Relaxed point defects in K2ZnSbHS4 (P-1)

Each is one defect in a periodic cell, named by the atoms that it adds and removes. Nearby atoms may have rearranged, and its site needn't be the most stable one. Unless it was free, the lattice is the bulk crystal's, which may come from another functional.

One Zn vacancy (H8K16S32Sb8Zn7), relaxed in r2SCAN:
71
Lattice="-6.804 5.6038 -8.5021 7.3961 5.6309 -8.4925 13.9256 -3.4797 -17.0361" pbc="T T T"
S 14.569 6.848 -31.493
Sb 16.176 4.384 -28.791
S 12.311 6.524 -28.605
Zn 12.55 4.555 -27.379
K 8.698 2.933 -25.199
K 15.796 3.374 -25.108
S 12.875 5.063 -25.128
H 11.564 5.067 -24.815
S 9.029 5.834 -23.959
H 9.856 6.978 -23.91
S 17.809 1.256 -23.519
S 10.729 1.237 -23.438
S 14.283 1.209 -23.087
S 7.466 8.846 -23.046
S 9.838 4.917 -22.308
Sb 5.75 7.399 -22.305
K 5.342 3.782 -22.053
K 12.762 3.727 -22.019
K 16.266 2.352 -20.724
K 9.107 2.264 -20.511
Sb 15.848 -1.232 -20.272
Sb 9.158 6.178 -20.22
S 12.154 0.89 -20.075
S 5.339 8.277 -20.032
S 7.265 4.823 -19.567
S 3.739 4.769 -19.1
S 10.818 4.806 -19.13
Zn 12.227 -1.11 -18.875
Zn 5.528 6.292 -18.864
H 9.967 0.997 -17.793
H 3.302 8.411 -17.816
S 8.668 0.918 -17.455
K 5.716 2.645 -17.486
K 12.71 2.728 -17.4
S 2.013 8.408 -17.427
S 12.507 -0.575 -16.621
S 5.918 6.803 -16.602
K 1.712 5.148 -16.476
K 8.802 5.093 -16.52
H 11.188 -0.572 -16.357
H 4.637 6.712 -16.201
Zn 8.966 1.477 -15.182
Zn 2.38 8.863 -15.156
S 3.7 2.974 -14.969
S 10.728 2.986 -14.925
S 7.288 2.977 -14.525
S 9.076 -0.523 -13.97
S 2.579 6.889 -13.972
Sb 5.337 1.666 -13.837
Sb -1.281 9.006 -13.773
K 5.486 5.408 -13.505
K -1.691 5.488 -13.457
K 2.093 4.056 -12.234
K 9.212 4.035 -12.1
Sb 8.859 0.48 -11.749
S 5.043 2.607 -11.577
S 0.329 6.555 -11.043
S 7.001 -0.872 -10.923
S -3.199 6.535 -10.597
S 3.894 6.509 -10.598
Zn 5.266 0.65 -10.362
H 2.995 2.772 -9.399
S 1.722 2.648 -8.982
K -1.18 4.372 -9.009
K 5.836 4.359 -9.03
S 5.558 1.212 -8.105
H 4.255 1.187 -7.771
Zn 2.081 3.241 -6.734
S 2.212 1.303 -5.454
Sb -1.539 3.366 -5.262
S 0.029 0.894 -2.527
